Relaxed surfaces of NbSiNi (Cmcm)

Miller indices refer to the conventional cell with roughly a = 4.9 Å, b = 8.2 Å, c = 7.9 Å. A slab's termination, or an adsorbate's site, needn't be the most stable one. Unless it was free, the lattice is the bulk crystal's, which may come from another functional.

A (001) slab (8 Nb, 8 Ni and 8 Si atoms, net moment 1.1 μB), relaxed in r2SCAN with the first 8 atoms held:
24
Lattice="4.7837 0 0 2.3919 4.1481 0 0 0 29.0613" pbc="T T F"
Si 2.392 4.148 11.836
Nb 2.392 1.413 12.348
Si 4.784 1.554 13.803
Ni 3.589 3.528 13.804
Ni 5.979 3.528 13.804
Nb 2.392 1.413 15.258
Si 2.392 4.147 15.77
Nb 4.784 2.734 16.282
Nb 2.392 1.388 7.517
Si 4.784 0.017 7.803
Nb 4.784 2.734 8.45
Ni 1.193 0.622 9.877
Ni 3.591 0.622 9.877
Si 2.392 2.61 9.861
Nb 4.784 2.742 11.327
Ni 1.199 0.623 17.746
Ni 3.585 0.623 17.746
Si 2.392 2.588 17.754
Nb 4.784 2.749 19.204
Si 4.784 0.058 19.656
Nb 2.392 1.404 20.323
Ni 3.586 3.498 21.512
Ni 5.981 3.498 21.512
Si 4.784 1.46 21.712

A (130) slab (40 Nb, 40 Ni and 40 Si atoms), relaxed in r2SCAN:
120
Lattice="8.2883 0 0 -0.0006 15.7354 0 0 0 26.6267" pbc="T T F"
Si 0.577 1.967 7.597
Ni 5.003 1.966 7.642
Si 0.576 9.834 7.597
Ni 5.003 9.834 7.642
Si 7.802 5.9 8.374
Si 7.802 13.768 8.374
Ni 2.777 1.967 8.497
Si 4.21 3.993 8.535
Si 4.211 7.807 8.535
Ni 2.777 9.834 8.497
Si 4.21 11.86 8.535
Si 4.21 15.675 8.535
Nb 6.929 0.493 8.602
Nb 6.93 3.439 8.602
Nb 1.479 4.296 8.558
Ni 5.612 5.9 8.59
Nb 1.479 7.505 8.558
Nb 6.929 8.361 8.602
Nb 6.929 11.307 8.602
Nb 1.479 12.163 8.558
Ni 5.612 13.767 8.59
Nb 1.479 15.373 8.558
Ni 3.423 5.9 9.581
Ni 3.422 13.768 9.581
Ni 0.749 1.966 9.863
Si 4.891 1.966 9.911
Ni 0.749 9.834 9.863
Si 4.891 9.834 9.911
Ni 1.367 5.9 10.821
Ni 1.366 13.768 10.821
Nb 2.776 0.497 10.923
Nb 2.776 3.435 10.923
Si 8.253 4.027 10.869
Nb 5.543 4.45 10.929
Nb 5.543 7.351 10.929
Si 8.253 7.773 10.869
Nb 2.776 8.365 10.923
Nb 2.776 11.302 10.923
Si 8.253 11.895 10.869
Nb 5.543 12.318 10.929
Nb 5.543 15.218 10.929
Si 8.253 15.64 10.869
Ni 6.939 1.967 10.978
Ni 6.938 9.834 10.978
Si 3.385 5.9 11.924
Si 3.385 13.768 11.924
Ni 7.581 5.9 12.098
Ni 7.58 13.767 12.098
Si 0.752 1.966 12.236
Ni 4.89 1.966 12.195
Si 0.752 9.834 12.236
Ni 4.89 9.834 12.195
Si 4.157 -0.001 13.313
Nb 6.93 0.51 13.345
Ni 2.798 1.967 13.344
Nb 6.93 3.422 13.345
Si 4.157 3.933 13.313
Nb 1.385 4.444 13.282
Ni 5.516 5.9 13.283
Nb 1.385 7.356 13.282
Si 4.157 7.867 13.313
Nb 6.929 8.378 13.345
Ni 2.798 9.834 13.344
Nb 6.929 11.289 13.345
Si 4.157 11.801 13.313
Nb 1.385 12.312 13.282
Ni 5.516 13.767 13.283
Nb 1.384 15.224 13.282
Ni 3.424 5.9 14.431
Si 7.562 5.9 14.391
Ni 3.424 13.767 14.431
Si 7.562 13.768 14.391
Ni 0.734 1.966 14.528
Ni 0.733 9.834 14.528
Si 4.929 1.966 14.703
Si 4.929 9.834 14.703
Ni 1.376 5.899 15.648
Ni 1.375 13.767 15.648
Nb 2.771 0.516 15.697
Nb 2.771 3.416 15.697
Nb 5.539 4.431 15.703
Nb 5.539 7.369 15.703
Nb 2.771 8.383 15.697
Nb 2.771 11.283 15.697
Nb 5.538 12.299 15.703
Nb 5.538 15.236 15.703
Si 0.062 0.093 15.758
Ni 6.948 1.966 15.806
Si 0.061 3.839 15.758
Si 0.061 7.961 15.758
Ni 6.948 9.834 15.806
Si 0.061 11.706 15.758
Si 3.423 5.9 16.715
Si 3.423 13.768 16.715
Ni 7.565 5.9 16.763
Ni 7.565 13.767 16.763
Ni 4.892 1.966 17.046
Ni 4.891 9.834 17.046
Ni 2.702 1.966 18.037
Nb 1.385 4.427 18.025
Nb 1.385 7.373 18.025
Ni 2.702 9.834 18.037
Nb 1.385 12.295 18.025
Nb 1.385 15.24 18.025
Si 4.104 0.059 18.092
Nb 6.835 0.361 18.069
Nb 6.835 3.57 18.069
Si 4.104 3.873 18.092
Ni 5.537 5.9 18.129
Si 4.104 7.926 18.092
Nb 6.835 8.228 18.069
Nb 6.835 11.438 18.069
Si 4.104 11.741 18.092
Ni 5.537 13.767 18.129
Si 0.512 1.966 18.252
Si 0.512 9.833 18.252
Ni 3.311 5.9 18.985
Si 7.738 5.899 19.03
Ni 3.311 13.767 18.985
Si 7.738 13.767 19.03

A (010) slab (24 Nb, 24 Ni and 24 Si atoms), relaxed in r2SCAN with the first 24 atoms held:
72
Lattice="4.7837 0 0 0 15.7354 0 0 0 26.4303" pbc="T T F"
Ni 1.195 5.901 11.538
Ni 3.589 5.901 11.538
Ni 1.195 13.769 11.538
Ni 3.589 13.769 11.538
Si 2.392 0.001 12.157
Si 2.392 3.935 12.157
Si 2.392 7.869 12.157
Si 2.392 11.802 12.157
Ni 1.195 1.968 12.776
Ni 3.589 1.968 12.776
Ni 1.195 9.836 12.776
Ni 3.589 9.836 12.776
Nb 0 4.447 13.571
Nb 0 7.357 13.57
Nb 0 12.315 13.571
Nb 0 15.225 13.57
Si 2.392 5.902 13.712
Si 2.392 13.77 13.712
Si 0 1.968 14.751
Si 0 9.835 14.751
Nb 2.392 0.513 14.892
Nb 2.392 3.423 14.892
Nb 2.392 8.38 14.892
Nb 2.392 11.29 14.892
Ni 1.185 5.902 7.601
Ni 3.599 5.902 7.601
Ni 1.185 13.77 7.601
Ni 3.599 13.77 7.601
Si 0 0.065 8.062
Si 0 3.871 8.061
Si 0 7.933 8.062
Si 0 11.739 8.061
Ni 1.185 1.968 8.736
Ni 3.598 1.968 8.736
Ni 1.185 9.836 8.736
Ni 3.598 9.836 8.736
Nb 2.392 4.384 9.333
Nb 2.392 7.42 9.334
Nb 2.392 12.251 9.333
Nb 2.392 15.287 9.334
Si 0 5.902 9.598
Si 0 13.769 9.598
Si 2.392 1.968 10.654
Si 2.392 9.835 10.654
Nb 0 0.49 10.785
Nb 0 3.445 10.785
Nb 0 8.358 10.785
Nb 0 11.312 10.785
Ni 1.198 5.9 15.701
Ni 3.585 5.9 15.701
Ni 1.198 13.768 15.701
Ni 3.585 13.768 15.701
Si 0 3.955 16.3
Si 0 7.847 16.299
Si 0 11.823 16.3
Si 0 15.715 16.299
Ni 1.202 1.968 16.896
Ni 3.582 1.968 16.896
Ni 1.202 9.836 16.896
Ni 3.582 9.836 16.896
Nb 2.392 4.425 17.693
Nb 2.392 7.378 17.692
Nb 2.392 12.293 17.693
Nb 2.392 15.245 17.692
Si 0 5.902 18.04
Si 0 13.77 18.04
Nb 0 0.635 18.914
Si 2.392 1.967 18.946
Nb 0 3.301 18.914
Nb 0 8.503 18.914
Si 2.392 9.834 18.946
Nb 0 11.168 18.914

A (110) slab (24 Nb, 24 Ni and 24 Si atoms), relaxed in r2SCAN with the first 24 atoms held:
72
Lattice="4.7883 0 0 -0.0011 15.7354 0 0 0 26.4849" pbc="T T F"
Si 2.399 0 11.534
Si 2.398 3.934 11.534
Si 2.398 7.868 11.534
Si 2.398 11.801 11.534
Ni 1.264 1.967 12.262
Si 3.745 1.966 12.311
Ni 1.264 9.835 12.262
Si 3.745 9.834 12.311
Nb 4.768 4.446 12.9
Ni 2.337 5.9 12.88
Nb 4.768 7.356 12.9
Nb 4.767 12.314 12.9
Ni 2.336 13.768 12.88
Nb 4.767 15.224 12.9
Nb 2.428 0.511 14.312
Ni 0.07 1.967 14.332
Nb 2.428 3.421 14.312
Nb 2.428 8.379 14.312
Ni 0.07 9.835 14.332
Nb 2.428 11.289 14.312
Si 3.451 5.901 14.902
Si 3.45 13.768 14.902
Ni 1.143 5.9 14.951
Ni 1.142 13.768 14.951
Si 4.766 0.019 7.593
Si 4.767 3.915 7.593
Si 4.766 7.887 7.593
Si 4.766 11.783 7.593
Ni 3.667 1.967 8.074
Ni 3.667 9.835 8.074
Si 1.299 1.967 8.212
Si 1.299 9.834 8.212
Ni 4.783 5.901 8.625
Ni 4.783 13.768 8.625
Nb 2.377 4.393 8.754
Nb 2.376 7.409 8.753
Nb 2.376 12.26 8.754
Nb 2.376 15.277 8.753
Nb 0.014 0.5 10.219
Ni 2.462 1.967 10.182
Nb 0.014 3.433 10.22
Nb 0.014 8.368 10.219
Ni 2.461 9.835 10.182
Nb 0.013 11.301 10.22
Si 1.067 5.901 10.704
Si 1.067 13.768 10.704
Ni 3.536 5.9 10.759
Ni 3.535 13.768 10.759
Si 0.02 0 15.66
Si 0.02 3.933 15.658
Si 0.019 7.867 15.66
Si 0.019 11.8 15.658
Si 1.363 1.966 16.447
Ni 3.684 1.968 16.43
Si 1.362 9.834 16.447
Ni 3.684 9.835 16.43
Ni 4.722 5.898 16.994
Ni 4.722 13.765 16.994
Nb 2.41 4.41 17.056
Nb 2.408 7.395 17.056
Nb 2.409 12.278 17.056
Nb 2.407 15.263 17.056
Nb 0.042 0.484 18.368
Nb 0.042 3.45 18.369
Nb 0.041 8.351 18.368
Nb 0.041 11.318 18.369
Ni 2.401 1.971 18.46
Ni 2.401 9.839 18.46
Si 1.145 5.901 18.962
Si 1.145 13.768 18.962
Ni 3.503 5.894 19.05
Ni 3.502 13.762 19.05

A (112) slab (32 Nb, 32 Ni and 32 Si atoms), relaxed in r2SCAN:
96
Lattice="4.7883 0 0 -0.0194 22.8561 0 0 0 26.4211" pbc="T T F"
Nb 2.322 19.513 7.6
Nb 0.016 17.813 7.753
Si 3.73 15.246 7.967
Si 3.704 3.744 8.071
Ni 1.323 3.915 8.104
Ni 1.341 15.369 8.05
Ni -0.012 20.525 8.393
Nb 2.386 1.412 8.499
Nb 2.375 12.862 8.483
Ni 0.01 9.273 8.653
Si 4.72 11.482 8.862
Si 2.416 17.186 8.878
Si 4.695 22.77 8.922
Si 2.435 5.646 9.042
Ni 0.07 2.237 9.328
Ni 0.036 13.748 9.324
Nb 2.376 10.099 9.502
Nb 2.347 21.516 9.52
Si 1.036 7.588 9.8
Ni 3.475 7.589 9.802
Si 1.029 19.075 9.877
Ni 3.533 19.076 9.886
Nb -0.004 5.073 10.149
Nb 4.76 16.509 10.209
Nb 2.42 3.294 10.506
Nb 2.41 14.759 10.466
Ni 3.657 12.265 10.841
Si 1.319 0.757 10.907
Ni 3.664 0.831 10.875
Si 1.32 12.208 10.884
Nb 0.011 9.766 11.227
Ni 2.319 17.52 11.246
Nb 0.004 21.198 11.237
Ni 2.348 6.087 11.322
Si 0.004 2.717 11.775
Si 2.376 8.416 11.769
Si -0.009 14.145 11.756
Si 2.381 19.859 11.815
Nb 4.76 7.083 12.348
Ni 2.448 10.749 12.267
Ni 2.442 22.184 12.304
Nb 4.756 18.511 12.376
Si 3.435 16.059 12.648
Ni 1.12 4.596 12.712
Si 3.452 4.62 12.675
Ni 1.126 16.016 12.694
Nb 2.375 2.06 13.085
Nb 2.365 13.498 13.062
Nb 0.013 11.779 13.337
Nb 0.023 0.341 13.359
Ni 1.268 9.243 13.709
Si 3.725 9.219 13.746
Ni 1.243 20.679 13.727
Si 3.723 20.636 13.774
Nb 2.402 18.184 14.045
Nb 2.417 6.756 14.073
Ni 4.716 14.511 14.117
Ni 4.729 3.09 14.154
Si 2.384 11.122 14.646
Si -0.012 16.835 14.606
Si 0.012 5.423 14.652
Si 2.378 22.55 14.666
Ni 0.041 7.752 15.099
Nb 2.378 4.073 15.194
Nb 2.365 15.497 15.184
Ni 0.05 19.175 15.175
Si 1.069 1.63 15.538
Ni 3.513 13.007 15.546
Si 1.069 13.082 15.514
Ni 3.52 1.573 15.58
Nb 4.756 10.545 15.915
Nb 4.747 21.936 15.956
Nb 2.397 20.185 16.212
Nb 2.392 8.766 16.272
Si 1.34 17.62 16.544
Ni 3.624 17.619 16.535
Si 1.353 6.251 16.621
Ni 3.701 6.25 16.619
Nb 0.013 3.74 16.919
Nb 0.022 15.179 16.901
Ni 2.352 0.091 17.097
Ni 2.319 11.602 17.093
Si 4.742 8.192 17.379
Si 2.463 13.925 17.499
Si 4.741 19.509 17.543
Si 2.457 2.357 17.559
Ni 2.378 4.566 17.769
Nb 0.014 0.977 17.938
Nb 0.003 12.427 17.922
Ni 2.381 16.17 18.028
Ni 1.066 9.924 18.317
Si 3.473 10.095 18.35
Ni 1.028 21.325 18.371
Si 3.427 21.449 18.454
Nb 2.353 18.882 18.668
Nb 0.047 17.181 18.821

A (021) slab (24 Nb, 24 Ni and 24 Si atoms), relaxed in r2SCAN:
72
Lattice="4.7837 0 0 0 17.789 0 0 0 25.7877" pbc="T T F"
Si 0 14.354 7.572
Si 2.392 7.769 7.873
Si 0 16.692 7.866
Nb 2.392 10.582 8.045
Nb 0 1.71 8.067
Nb 2.392 15.353 8.426
Nb 0 6.525 8.46
Ni 1.21 12.855 8.818
Ni 3.574 12.855 8.818
Ni 1.195 3.949 8.916
Ni 3.588 3.949 8.916
Si 2.392 1.966 9.184
Si 0 10.884 9.172
Ni 1.183 8.785 9.57
Ni 3.601 8.785 9.57
Ni 1.205 17.661 9.593
Ni 3.579 17.661 9.593
Nb 2.392 6.23 10.015
Nb 0 15.166 10.134
Si 0 4.88 10.602
Si 2.392 13.768 10.591
Nb 0 2.112 10.706
Nb 2.392 11.051 10.665
Si 0 7.342 11.078
Si 2.392 16.23 11.098
Nb 2.392 3.662 11.435
Nb 0 12.566 11.424
Si 2.392 0.917 11.52
Si 0 9.821 11.482
Nb 2.392 8.444 12.032
Nb 0 17.34 12.089
Ni 1.199 5.897 12.514
Ni 3.584 5.897 12.514
Ni 1.198 14.792 12.561
Ni 3.586 14.792 12.561
Si 0 3.87 12.894
Si 2.392 12.764 12.894
Ni 1.198 10.736 13.227
Ni 3.586 10.736 13.227
Ni 1.199 1.842 13.274
Ni 3.584 1.842 13.274
Nb 0 8.188 13.7
Nb 2.392 17.085 13.756
Si 2.392 6.822 14.268
Si 0 15.707 14.307
Nb 2.392 4.077 14.353
Nb 0 12.963 14.364
Si 0 0.398 14.71
Si 2.392 9.299 14.69
Nb 0 5.628 15.082
Nb 2.392 14.478 15.124
Si 0 2.859 15.186
Si 2.392 11.761 15.198
Nb 0 10.362 15.654
Nb 2.392 1.509 15.773
Ni 1.205 7.867 16.195
Ni 3.579 7.867 16.195
Ni 1.183 16.744 16.219
Ni 3.601 16.744 16.219
Si 2.392 5.774 16.605
Si 0 14.645 16.616
Ni 1.195 3.791 16.873
Ni 3.588 3.791 16.873
Ni 1.21 12.674 16.971
Ni 3.574 12.674 16.971
Nb 0 1.214 17.329
Nb 2.392 10.176 17.362
Nb 0 6.03 17.721
Nb 2.392 14.947 17.744
Si 0 8.836 17.922
Si 2.392 17.759 17.916
Si 0 11.175 18.216

A (131) slab (40 Nb, 40 Ni and 40 Si atoms), relaxed in r2SCAN with the first 42 atoms held:
120
Lattice="8.2883 0 0 -0.0059 16.4481 0 0 0 26.1122" pbc="T T F"
Nb 2.789 0.477 11.215
Nb 6.93 8.701 11.215
Si 0.01 0.975 11.339
Si 4.152 9.199 11.339
Nb 5.521 1.473 11.462
Nb 1.374 9.697 11.462
Ni 1.356 2.875 11.851
Ni 5.498 11.099 11.851
Ni 0.736 6.951 11.971
Ni 4.878 15.175 11.971
Si 4.93 6.925 12.053
Si 0.783 15.149 12.053
Nb 5.521 4.257 12.31
Nb 1.373 12.481 12.31
Si 0.01 4.738 12.484
Si 4.151 12.962 12.484
Nb 2.788 5.22 12.658
Nb 6.929 13.444 12.658
Si 3.379 2.552 12.914
Si 7.52 10.776 12.914
Ni 7.572 2.526 12.997
Ni 3.425 10.75 12.997
Ni 6.952 6.602 13.117
Ni 2.805 14.826 13.117
Nb 2.788 8.004 13.505
Nb 6.929 16.228 13.505
Si 4.157 0.278 13.629
Si 0.01 8.502 13.629
Nb 1.379 0.776 13.753
Nb 5.52 9 13.753
Ni 5.503 2.177 14.141
Ni 1.356 10.401 14.141
Si 0.788 6.228 14.344
Ni 4.883 6.254 14.261
Ni 0.736 14.478 14.261
Si 4.929 14.452 14.344
Nb 1.379 3.56 14.6
Nb 5.52 11.784 14.6
Si 4.157 4.041 14.774
Si 0.01 12.265 14.774
Nb 6.935 4.523 14.948
Nb 2.788 12.747 14.948
Si 0.611 0.007 7.595
Ni 0.852 8.215 7.62
Si 4.752 8.231 7.595
Ni 4.993 16.439 7.62
Nb 5.596 5.67 7.92
Si 8.28 6.081 7.938
Nb 1.449 13.894 7.92
Si 4.133 14.305 7.938
Nb 2.797 6.592 8.15
Nb 6.938 14.816 8.15
Si 3.32 3.995 8.371
Si 7.461 12.219 8.371
Ni 7.711 3.894 8.5
Ni 6.885 7.997 8.499
Ni 3.564 12.118 8.5
Ni 2.738 16.221 8.499
Nb 6.929 1.222 8.892
Nb 2.782 9.446 8.892
Si 4.128 1.681 8.997
Si 8.269 9.905 8.997
Nb 1.424 2.1 9.165
Nb 5.565 10.324 9.165
Ni 5.476 3.54 9.437
Ni 1.329 11.764 9.437
Si 0.732 7.605 9.796
Ni 4.877 7.624 9.775
Ni 0.73 15.848 9.775
Si 4.873 15.829 9.796
Nb 1.406 4.952 10.017
Nb 5.547 13.176 10.017
Si 4.143 5.412 10.23
Si -0.004 13.636 10.23
Nb 6.906 5.911 10.352
Nb 2.759 14.135 10.352
Si 7.501 3.248 10.629
Si 3.354 11.472 10.629
Ni 3.456 3.21 10.734
Ni 7.597 11.434 10.734
Ni 2.775 7.306 10.809
Ni 6.916 15.53 10.809
Si 7.539 1.879 15.212
Si 3.392 10.103 15.212
Ni 3.429 1.807 15.287
Ni 7.57 10.032 15.287
Ni 2.819 5.876 15.403
Ni 6.96 14.1 15.403
Nb 6.889 7.319 15.785
Nb 2.741 15.543 15.785
Si 4.177 7.778 15.863
Si 0.03 16.002 15.863
Nb 5.566 0.034 16.007
Nb 1.419 8.258 16.007
Ni 1.361 1.522 16.52
Ni 5.502 9.746 16.52
Ni 0.795 5.52 16.606
Ni 4.936 13.744 16.606
Nb 5.544 2.826 16.894
Si 4.794 5.422 16.919
Nb 1.396 11.05 16.894
Si 0.647 13.646 16.919
Si 8.241 3.38 17.088
Nb 2.731 3.784 17.101
Si 4.094 11.604 17.088
Nb 6.872 12.008 17.101
Ni 7.519 1.108 17.519
Si 3.441 1.159 17.487
Ni 3.372 9.332 17.519
Si 7.583 9.383 17.487
Ni 6.89 5.243 17.574
Ni 2.743 13.467 17.574
Nb 2.815 6.839 17.968
Nb 6.956 15.063 17.968
Nb 5.54 7.658 18.148
Nb 1.393 15.882 18.148
Si 8.266 6.997 18.178
Si 4.119 15.221 18.178
Ni 5.36 0.634 18.555
Ni 1.213 8.858 18.555

A (111) slab (24 Nb, 24 Ni and 24 Si atoms), relaxed in r2SCAN with the first 24 atoms held:
72
Lattice="4.7883 0 0 -0.0103 17.785 0 0 0 25.1895" pbc="T T F"
Si 1.346 1.378 11.099
Ni 3.654 1.402 11.057
Ni 1.255 10.294 11.057
Si 3.735 10.271 11.099
Si 0 3.481 11.329
Si 2.389 12.373 11.329
Ni 1.134 5.559 11.602
Si 3.441 5.583 11.559
Si 1.042 14.476 11.559
Ni 3.523 14.452 11.602
Nb 2.418 8.05 12.192
Nb 0.019 16.943 12.192
Nb 2.369 3.297 12.777
Nb 4.758 12.19 12.777
Ni 2.46 0.437 12.888
Ni 0.061 9.329 12.888
Si -0.001 6.961 13.163
Si 2.388 15.854 13.163
Ni 4.726 4.593 13.437
Ni 2.327 13.486 13.437
Nb 0.029 1.732 13.548
Nb 2.418 10.625 13.548
Nb 2.369 5.872 14.133
Nb 4.758 14.764 14.133
Si 3.709 3.297 7.504
Ni 1.341 3.457 7.484
Si 1.309 12.189 7.504
Ni 3.73 12.349 7.484
Si 2.431 5.424 7.781
Si 0.031 14.316 7.781
Si 1.023 7.481 7.955
Ni 3.522 7.481 7.977
Ni 1.122 16.373 7.977
Si 3.412 16.374 7.955
Nb 2.387 1.116 8.529
Nb 4.776 10.008 8.529
Nb 4.779 5.214 9.04
Nb 2.38 14.106 9.04
Ni 0.081 2.298 9.189
Ni 2.47 11.191 9.189
Si 4.769 -0.001 9.469
Si 2.37 8.891 9.469
Ni 2.338 6.538 9.826
Ni 4.727 15.431 9.826
Nb 2.418 3.648 9.923
Nb 0.019 12.54 9.923
Nb 4.76 7.824 10.465
Nb 2.361 16.716 10.465
Si 1.346 8.311 14.796
Ni 3.655 8.332 14.75
Ni 1.256 17.225 14.75
Si 3.735 17.203 14.796
Si 2.413 1.546 14.964
Si 0.013 10.439 14.964
Si 1.091 3.677 15.196
Si 3.48 12.569 15.196
Ni 3.526 3.624 15.26
Ni 1.127 12.516 15.26
Nb 0.029 6.078 15.904
Nb 2.418 14.971 15.904
Nb 4.779 1.388 16.342
Nb 2.38 10.281 16.342
Ni 2.4 7.412 16.623
Ni 0 16.304 16.623
Si 2.449 5.078 16.867
Si 0.049 13.97 16.867
Ni 2.327 2.643 17.102
Nb 0.014 8.829 17.097
Ni 4.716 11.535 17.102
Nb 2.403 17.722 17.097
Nb 0.007 3.799 17.588
Nb 2.396 12.692 17.588

A (023) slab (40 Nb, 40 Ni and 40 Si atoms), relaxed in r2SCAN with the first 48 atoms held:
120
Lattice="4.7837 0 0 0 29.4467 0 0 0 25.3531" pbc="T T F"
Si 0 2.545 10.761
Si 2.392 17.268 10.761
Si 0 14.025 11.037
Si 2.392 28.748 11.037
Si 2.392 10.781 11.313
Si 0 25.505 11.313
Nb 0 6.948 11.823
Nb 2.392 21.671 11.823
Ni 1.197 4.382 11.922
Ni 3.587 4.382 11.922
Ni 1.195 19.106 11.922
Ni 3.589 19.106 11.922
Nb 2.392 1.886 12.066
Si 2.392 8.416 12.145
Nb 0 16.61 12.066
Si 0 23.14 12.145
Nb 0 0.223 12.225
Nb 2.392 14.946 12.225
Ni 1.197 12.45 12.369
Ni 3.587 12.45 12.369
Ni 1.195 27.173 12.369
Ni 3.589 27.173 12.369
Nb 0 9.885 12.468
Nb 2.392 24.608 12.468
Si 2.392 6.051 12.978
Si 0 20.774 12.978
Si 0 2.808 13.254
Si 2.392 17.531 13.254
Si 0 14.288 13.53
Si 2.392 29.011 13.53
Nb 2.392 10.454 14.04
Nb 0 25.177 14.04
Ni 1.195 7.889 14.138
Ni 3.589 7.889 14.138
Ni 1.197 22.612 14.138
Ni 3.587 22.612 14.138
Nb 0 5.393 14.283
Nb 2.392 20.116 14.283
Nb 2.392 3.729 14.441
Si 0 11.922 14.362
Nb 0 18.452 14.441
Si 2.392 26.646 14.362
Ni 1.197 1.233 14.586
Ni 3.587 1.233 14.586
Ni 1.195 15.956 14.586
Ni 3.589 15.956 14.586
Nb 2.392 13.391 14.684
Nb 0 28.114 14.684
Nb 2.392 14.668 7.534
Nb 0 29.392 7.534
Si 2.392 1.53 7.703
Nb 0 9.686 7.744
Ni 1.207 12.108 7.681
Ni 3.577 12.108 7.681
Si 0 16.253 7.703
Nb 2.392 24.409 7.744
Ni 1.185 26.832 7.681
Ni 3.599 26.832 7.681
Nb 2.392 7.829 7.912
Nb 0 22.552 7.912
Nb 0 2.883 8.058
Ni 1.192 5.384 8.099
Ni 3.592 5.384 8.099
Nb 2.392 17.607 8.058
Ni 1.2 20.107 8.099
Ni 3.584 20.107 8.099
Si 0 13.856 8.458
Si 2.392 28.579 8.458
Si 2.392 10.414 8.701
Si 0 25.137 8.701
Si 0 7.285 8.973
Si 2.392 22.008 8.973
Nb 2.392 3.472 9.544
Nb 0 18.196 9.544
Ni 1.193 0.887 9.726
Ni 3.591 0.887 9.726
Ni 1.199 15.611 9.726
Ni 3.585 15.611 9.726
Nb 2.392 13.123 9.854
Nb 0 27.847 9.854
Si 0 4.924 10.007
Nb 0 11.403 10.001
Si 2.392 19.647 10.007
Nb 2.392 26.127 10.001
Ni 1.19 8.929 10.168
Ni 3.594 8.929 10.168
Ni 1.202 23.653 10.168
Ni 3.582 23.653 10.168
Nb 2.392 6.413 10.271
Nb 0 21.136 10.271
Si 0 9.543 15.145
Si 2.392 24.267 15.145
Si 2.392 6.345 15.397
Si 0 21.068 15.397
Si 0 3.038 15.817
Si 2.392 17.761 15.817
Ni 1.192 11.379 16.332
Ni 3.592 11.379 16.332
Nb 0 13.942 16.328
Ni 1.2 26.103 16.332
Ni 3.584 26.103 16.332
Nb 2.392 28.665 16.328
Nb 2.392 8.903 16.548
Nb 0 23.626 16.548
Si 0 0.65 16.611
Si 2.392 15.373 16.611
Nb 2.392 2.17 16.741
Ni 1.205 4.77 16.684
Ni 3.579 4.77 16.684
Nb 0 7.202 16.703
Nb 0 16.893 16.741
Ni 1.187 19.493 16.684
Ni 3.596 19.493 16.684
Nb 2.392 21.926 16.703
Si 2.392 13.042 17.351
Si 0 27.765 17.351
Si 0 9.771 17.518
Si 2.392 24.494 17.518
Si 2.392 6.49 17.764
Si 0 21.213 17.764

A (011) slab (32 Nb, 32 Ni and 32 Si atoms), relaxed in r2SCAN:
96
Lattice="4.7837 0 0 0 22.8681 0 0 0 26.0297" pbc="T T F"
Nb 0 2.41 7.694
Nb 0 13.844 7.694
Ni 1.216 4.744 7.92
Ni 3.568 4.744 7.92
Ni 1.216 16.178 7.92
Ni 3.568 16.178 7.92
Nb 2.392 7.313 8.26
Nb 2.392 18.748 8.26
Si 0 11.212 8.382
Si 0 22.646 8.382
Si 2.392 2.953 8.697
Si 0 8.783 8.666
Si 2.392 14.387 8.697
Si 0 20.217 8.666
Si 0 6.303 8.996
Si 0 17.737 8.996
Nb 2.392 10.127 9.257
Nb 2.392 21.561 9.257
Ni 1.198 1.183 9.769
Ni 3.586 1.183 9.769
Ni 1.198 12.617 9.769
Ni 3.586 12.617 9.769
Nb 0 3.661 10.101
Nb 0 15.096 10.101
Nb 2.392 5.383 10.267
Nb 2.392 16.817 10.267
Ni 1.195 7.867 10.571
Ni 3.588 7.867 10.571
Ni 1.195 19.302 10.571
Ni 3.588 19.302 10.571
Nb 0 10.371 10.973
Nb 0 21.805 10.973
Si 2.392 2.801 11.232
Si 2.392 14.235 11.232
Si 2.392 0.299 11.604
Si 0 6.039 11.564
Si 2.392 11.733 11.604
Si 0 17.473 11.564
Si 2.392 9.266 11.931
Si 2.392 20.7 11.931
Nb 0 1.671 12.202
Nb 0 13.105 12.202
Ni 1.196 4.23 12.604
Ni 3.588 4.23 12.604
Ni 1.196 15.664 12.604
Ni 3.588 15.664 12.604
Nb 2.392 6.702 12.904
Nb 2.392 18.136 12.904
Nb 0 8.348 13.126
Nb 0 19.782 13.126
Ni 1.196 10.82 13.426
Ni 3.587 10.82 13.426
Ni 1.196 22.254 13.426
Ni 3.587 22.254 13.426
Nb 2.392 1.945 13.827
Nb 2.392 13.379 13.827
Si 0 5.784 14.099
Si 0 17.218 14.099
Si 0 3.317 14.426
Si 0 14.751 14.426
Si 2.392 9.011 14.465
Si 2.392 20.445 14.465
Si 0 0.815 14.798
Si 0 12.249 14.798
Nb 2.392 4.679 15.056
Nb 2.392 16.113 15.056
Ni 1.196 7.182 15.459
Ni 3.587 7.182 15.459
Ni 1.196 18.616 15.459
Ni 3.587 18.616 15.459
Nb 0 9.667 15.763
Nb 0 21.101 15.763
Nb 2.392 11.388 15.929
Nb 2.392 22.823 15.929
Ni 1.194 2.433 16.261
Ni 3.589 2.433 16.261
Ni 1.194 13.867 16.261
Ni 3.589 13.867 16.261
Nb 0 4.923 16.772
Nb 0 16.357 16.772
Si 2.392 8.747 17.034
Si 2.392 20.181 17.034
Si 0 0.663 17.333
Si 0 12.097 17.333
Si 2.392 6.267 17.364
Si 2.392 17.701 17.364
Si 2.392 3.838 17.648
Si 2.392 15.272 17.648
Nb 0 7.736 17.769
Nb 0 19.17 17.769
Ni 1.176 10.306 18.11
Ni 3.607 10.306 18.11
Ni 1.176 21.74 18.11
Ni 3.607 21.74 18.11
Nb 2.392 1.206 18.336
Nb 2.392 12.64 18.336
